Relaxed surfaces of TiHf7Th14O44 (P1)

Miller indices refer to the conventional cell with roughly a = 29.6 Å, b = 5.6 Å, c = 5.5 Å, alpha = 90.0°, beta = 88.9°, gamma = 90.0°. A slab's termination, or an adsorbate's site, needn't be the most stable one. Unless it was free, the lattice is the bulk crystal's, which may come from another functional.

A (010) slab (14 Hf, 88 O, 28 Th and 2 Ti atoms), relaxed in r2SCAN with the first 44 atoms held:
132
Lattice="5.5222 0 0 -0.5635 29.544 0 0 0 26.655" pbc="T T F"
Ti 0.005 -0.001 11.642
Hf 3.309 8.065 11.643
Hf 1.087 16.193 11.632
Hf 1.65 21.475 11.629
Th 3.062 2.599 11.957
Th 0.265 5.409 11.963
Th 0.833 10.724 11.966
Th 3.554 13.531 11.969
Th 4.129 18.833 12.023
Th 4.704 24.133 11.966
Th 1.905 26.943 11.957
O 4.873 1.24 12.825
O 0.095 28.303 12.825
O 4.031 6.692 12.917
O 2.587 9.428 12.923
O 1.791 14.818 12.912
O 0.347 17.531 12.936
O 2.389 20.137 12.936
O 0.948 22.856 12.907
O 1.664 4.024 13.249
O 3.304 25.52 13.249
O 4.955 12.127 13.261
O 4.426 3.975 13.394
O 2.194 12.126 13.402
O 0.542 25.568 13.394
O 1.272 6.707 13.737
O -0.176 9.431 13.741
O 3.108 17.531 13.727
O -0.371 20.134 13.727
O 3.708 22.843 13.747
O 2.104 1.388 13.792
O 4.552 14.818 13.75
O 2.864 28.154 13.792
Th 1.368 18.833 14.64
Th 0.302 2.601 14.706
Th 3.025 5.405 14.689
Th 3.594 10.724 14.697
Th 0.793 13.531 14.694
Th 1.944 24.138 14.687
Th 4.666 26.941 14.707
Hf 0.549 8.067 15.014
Hf 3.848 16.193 15.031
Hf 4.41 21.472 15.029
Hf 2.766 -0.001 15.063
O 4.407 4.037 8.008
O 2.203 12.126 8.008
O 0.55 25.514 8.007
O 1.681 1.196 8.24
O 1.593 6.858 8.238
O 5.021 9.298 8.24
O 4.908 14.951 8.24
O 2.79 17.352 8.224
O -0.051 20.294 8.223
O 3.362 22.702 8.238
O 3.276 28.351 8.24
Th 0.187 2.618 9.098
Th 3.094 5.415 9.095
Th 3.517 10.725 9.094
Th 0.894 13.525 9.09
Th 1.371 18.829 9.1
Th 1.858 24.135 9.094
Th 4.77 26.931 9.1
Hf 2.761 0.002 9.371
Hf 0.546 8.072 9.371
Hf 3.871 16.176 9.376
Hf 4.395 21.48 9.373
O 4.16 1.314 10.141
O 0.801 28.233 10.143
O 4.595 6.826 10.169
O 2.015 9.327 10.174
O 4.963 12.131 10.249
O 2.387 14.93 10.178
O -0.182 17.448 10.151
O 2.923 20.209 10.152
O 0.36 22.719 10.174
O 1.652 4.004 10.266
O 3.306 25.541 10.267
O 4.404 4.041 10.699
O 2.2 12.127 10.693
O 0.556 25.506 10.699
O 1.401 1.163 10.943
O 1.837 6.822 10.911
O 4.771 9.328 10.916
O 5.137 14.945 10.915
O 2.555 17.446 10.897
O 0.188 20.209 10.898
O 3.13 22.712 10.912
O 3.564 28.382 10.943
O 4.191 1.312 15.746
O 0.778 28.229 15.745
O 4.61 6.808 15.752
O 2.017 9.313 15.756
O 2.377 14.946 15.754
O -0.209 17.448 15.771
O 2.943 20.223 15.773
O 0.358 22.723 15.752
O 1.664 3.988 15.974
O 4.964 12.123 15.975
O 3.298 25.556 15.974
O 4.414 4.027 16.448
O 2.204 12.124 16.422
O 0.546 25.516 16.449
O 1.424 1.185 16.517
O 1.85 6.799 16.492
O 4.777 9.32 16.495
O 5.15 14.93 16.49
O 2.578 17.452 16.518
O 0.161 20.214 16.517
O 3.107 22.743 16.487
O 3.541 28.358 16.518
Ti 0.001 0.002 17.317
Hf 3.311 8.065 17.289
Hf 1.111 16.177 17.291
Hf 1.631 21.484 17.287
Th 2.96 2.597 17.54
Th 1.999 26.948 17.54
Th 0.345 5.418 17.578
Th 0.756 10.721 17.572
Th 3.656 13.524 17.573
Th 4.132 18.831 17.563
Th 4.608 24.129 17.579
O 4.563 1.09 18.359
O 4.371 6.852 18.427
O 2.254 9.273 18.426
O 2.148 14.95 18.426
O 0.031 17.359 18.442
O 2.715 20.314 18.441
O 0.586 22.705 18.428
O 0.4 28.457 18.358
O 1.673 3.99 18.644
O 3.285 25.557 18.646
O 4.963 12.117 18.658

A (50-1) slab (21 Hf, 132 O, 42 Th and 3 Ti atoms), relaxed in r2SCAN with the first 66 atoms held:
198
Lattice="5.584 0 0 0.0004 40.8246 0 0 0 26.5626" pbc="T T F"
O 0.408 3.646 11.837
O 0.463 14.804 11.806
O 0.422 33.242 11.817
O 0.398 25.998 11.923
O 3.134 11.582 12.122
O 3.082 0.369 12.167
Th 1.36 5.799 12.208
O 0.065 7.8 12.235
O 3.075 22.727 12.233
O 3.077 29.962 12.171
Th 1.365 35.39 12.205
O 0.073 37.374 12.249
Hf 1.685 2.163 12.253
O 3.075 3.961 12.335
O 2.852 7.76 12.27
Th 1.378 9.759 12.299
Hf 1.734 13.343 12.286
Th 1.378 16.926 12.273
O 0.066 18.884 12.337
O 2.852 18.926 12.301
Hf 1.701 24.518 12.31
Th 1.312 28.14 12.283
Hf 1.702 31.762 12.256
O 3.08 33.547 12.337
O 2.854 37.373 12.25
Th 1.369 39.355 12.294
O 3.134 15.104 12.449
Th 1.358 20.887 12.365
O 3.079 26.319 12.394
O 0.399 30.282 12.644
O 0.412 0.676 12.67
O 0.418 23.042 12.747
O 0.463 11.881 12.765
O 5.172 5.561 13.824
O 5.168 35.148 13.815
O 5.08 16.597 13.901
O 5.192 27.901 13.922
O 2.511 2.279 14.164
Hf 3.898 4.069 14.249
Th 4.218 7.702 14.21
O 2.728 9.695 14.241
O 2.483 13.446 14.215
O 2.503 24.645 14.225
O 2.513 31.868 14.169
Th 4.225 37.296 14.203
O 2.735 39.278 14.249
O 5.517 39.28 14.248
Th 4.221 0.436 14.292
O 2.502 5.855 14.339
O 5.505 9.67 14.266
Th 4.212 11.666 14.295
Ti 3.897 15.248 14.284
Th 4.212 18.83 14.273
O 2.728 20.802 14.326
O 5.504 20.825 14.303
Hf 3.884 26.423 14.311
Th 4.278 30.045 14.282
Hf 3.888 33.667 14.254
O 2.509 35.453 14.335
O 2.483 17.051 14.352
Th 4.222 22.796 14.359
O 2.515 28.22 14.394
O 5.192 32.188 14.642
O 5.178 2.584 14.667
O 5.08 13.899 14.667
O 5.163 24.938 14.756
O 0.905 11.055 7.653
O 0.538 22.258 7.748
O 0.575 29.5 7.659
O 0.546 40.695 7.668
Th 1.347 1.907 8.312
O 0.064 3.934 8.28
O 2.699 3.904 8.282
O 2.771 15.115 8.309
O 2.695 26.324 8.328
Th 1.361 31.524 8.304
O 2.733 33.527 8.274
O 0.102 33.562 8.273
Th 1.362 5.819 8.406
O 2.573 7.864 8.368
O 5.573 7.879 8.432
Th 1.461 13.126 8.406
O 0.142 15.075 8.377
O 2.665 19.057 8.423
Th 1.356 24.295 8.362
Th 1.411 35.466 8.398
O 2.665 37.513 8.352
O 2.923 0.194 8.527
Th 1.427 17.022 8.466
O 0.109 19.11 8.525
O 0.139 26.368 8.468
O 2.93 29.78 8.538
O 0.11 37.549 8.466
O 3.332 11.646 8.602
O 2.924 22.575 8.579
Hf 1.225 9.455 8.694
Hf 1.315 20.744 8.725
Hf 1.381 27.998 8.651
Hf 1.321 39.19 8.659
O 5.253 31.316 9.836
O 5.252 1.706 9.858
O 5.242 24.081 9.893
O 5.336 12.797 10.01
Th 4.212 3.859 10.11
Th 4.235 33.464 10.089
Hf 3.897 0.256 10.218
O 2.72 5.833 10.224
O 5.531 5.861 10.226
Th 4.078 7.848 10.189
O 5.352 9.961 10.247
Ti 3.981 11.523 10.207
Th 4.272 15.008 10.183
Th 4.135 18.975 10.235
Th 4.187 26.235 10.155
Hf 3.9 29.864 10.234
O 2.752 35.446 10.216
O 5.563 35.472 10.21
Th 4.136 37.431 10.169
O 2.537 2.051 10.35
O 2.533 9.724 10.269
O 2.76 16.984 10.291
O 5.569 17.038 10.26
O 5.435 21.124 10.347
Hf 3.894 22.625 10.272
O 5.448 28.386 10.274
O 2.549 31.659 10.347
O 2.601 39.285 10.338
O 5.441 39.58 10.272
O 2.607 13.288 10.389
O 2.591 20.84 10.398
O 2.538 24.422 10.398
O 2.606 28.059 10.352
O 3.06 15.36 16.078
O 3.043 4.165 16.157
O 0.137 7.457 16.229
O 2.976 7.765 16.157
O 3.048 26.537 16.22
O 2.985 30.136 16.211
O 3.053 33.765 16.168
O 0.153 37.065 16.226
O 2.993 37.357 16.166
O 0.027 0.355 16.29
O 2.837 0.381 16.284
Hf 1.68 5.967 16.282
Th 1.444 9.621 16.321
O 0.017 11.596 16.269
O 2.827 11.578 16.298
O 0.221 18.708 16.252
O 0.061 22.726 16.344
O 2.869 22.777 16.336
Hf 1.694 28.334 16.331
O 0.144 29.808 16.29
Hf 1.69 35.568 16.291
Th 1.457 39.22 16.329
Th 1.356 2.364 16.407
Th 1.344 13.593 16.397
Hf 1.677 17.096 16.35
O 3.071 18.808 16.361
Th 1.517 20.76 16.386
Th 1.401 31.96 16.409
Th 1.373 24.737 16.462
O 0.242 15.715 16.615
O 0.328 4.512 16.656
O 0.342 26.884 16.721
O 0.344 34.113 16.672
Hf 4.25 7.849 17.84
Ti 4.41 19.259 17.786
Hf 4.273 37.457 17.84
Hf 4.208 30.204 17.914
O 2.658 6.033 17.971
O 5.466 9.499 18.017
O 2.666 28.417 18.027
O 2.664 35.618 17.982
O 5.483 39.096 18.031
Th 4.18 0.362 18.1
Th 4.176 11.563 18.096
O 2.322 16.692 18.136
O 0.018 20.7 18.114
O 3.07 20.72 18.133
O 5.45 31.83 18.096
O 2.929 39.136 18.145
O 2.857 2.299 18.227
O 5.487 2.267 18.222
Th 4.224 4.306 18.195
O 2.913 9.514 18.157
O 2.851 13.51 18.193
O 5.47 13.465 18.22
Th 4.15 15.475 18.162
Th 4.23 22.773 18.16
O 2.893 31.868 18.239
Th 4.232 33.904 18.203
O 2.891 24.68 18.292
O 5.526 24.653 18.293
Th 4.243 26.685 18.26
O 4.686 17.863 18.75
O 5.027 6.342 18.835
O 5.043 35.943 18.824
O 5.021 28.705 18.909
